Crystal record: LaMg4Ge3 (P4/mmm)

LaMg4Ge3 was modelled from SrMg4Ge3 (P4/mmm; itself a constructed crystal) by replacing Sr by La.

How was it computed?
Structure relaxed by r2SCAN in the program VASP. Relaxed separately: PBEsol (VASP) and the machine-learned potential PET-OMAD-S.

Computing times, on virtual CPUs of a shared Intel Xeon server
Method | k-points | One run
r2SCAN (VASP) | 8×8×4 | 4.2 min on 2 CPUs
PBEsol (VASP) | 8×8×4 | 3.8 min on 1 CPU
SCAN (VASP) | 8×8×4 | 5.3 min on 2 CPUs
MS1 (VASP) | 8×8×4 | 7.8 min on 2 CPUs
HSE06 (VASP) | 8×8×4 | 15 min on 16 CPUs
PET-OMAD-S | n/a | under 1 s on 1 CPU
One run is the wall time to compute the 8-atom cell from scratch, at fixed geometry with those k-points, plus any analysis of its bands, orbitals and charges, which differs between methods. HSE06 (VASP) takes its exact exchange from every second k-point along each axis.

The thermal expansion is from quasi-harmonic theory to first order, for the perfect crystal. Against 85 measured crystals, PBEsol's mean coefficient was typically 8% off in insulators and 12% in metals, mostly too low, and one time in ten a quarter off or more. The phonons were computed in supercells, with k-meshes of their own and a smearing of 0.3 eV. The heat capacity is that of harmonic phonons and any free electrons at the static lattice, with the work of expansion. Against 97 measured crystals, PBEsol's heat capacity was typically 1.5% off, and one time in ten 5% or more.

What does the calculation predict?
Property | Method and value
Formation energy (eV/atom) | r2SCAN gives −0.489, PBEsol gives −0.438, PET-OMAD-S gives −0.419
Volume per atom (Å³) | r2SCAN gives 21.88, PBEsol gives 21.63, PET-OMAD-S gives 21.72
Mean linear thermal expansion coefficient at 300 K (10⁻⁶/K) | PBEsol gives 15.6
Heat capacity at constant pressure at 300 K (J/(K·mol of atoms)) | PBEsol gives 24.1

It has no band gap in r2SCAN. It has none in HSE06 either.

What is known of its stability?
At 0 K, r2SCAN finds no imaginary vibration at the zone centre.

Where are the atoms?
The crystal is tetragonal (P4/mmm). Its primitive cell in fractional coordinates:
a, b, c = 4.474, 4.474, 8.746 Å; α, β, γ = 90°, 90°, 90°
Mg 0 0.5 0.3188
Mg 0 0.5 0.6812
Mg 0.5 0 0.3188
Mg 0.5 0 0.6812
Ge 0 0 0.5
Ge 0.5 0.5 0.1415
Ge 0.5 0.5 0.8585
La 0 0 0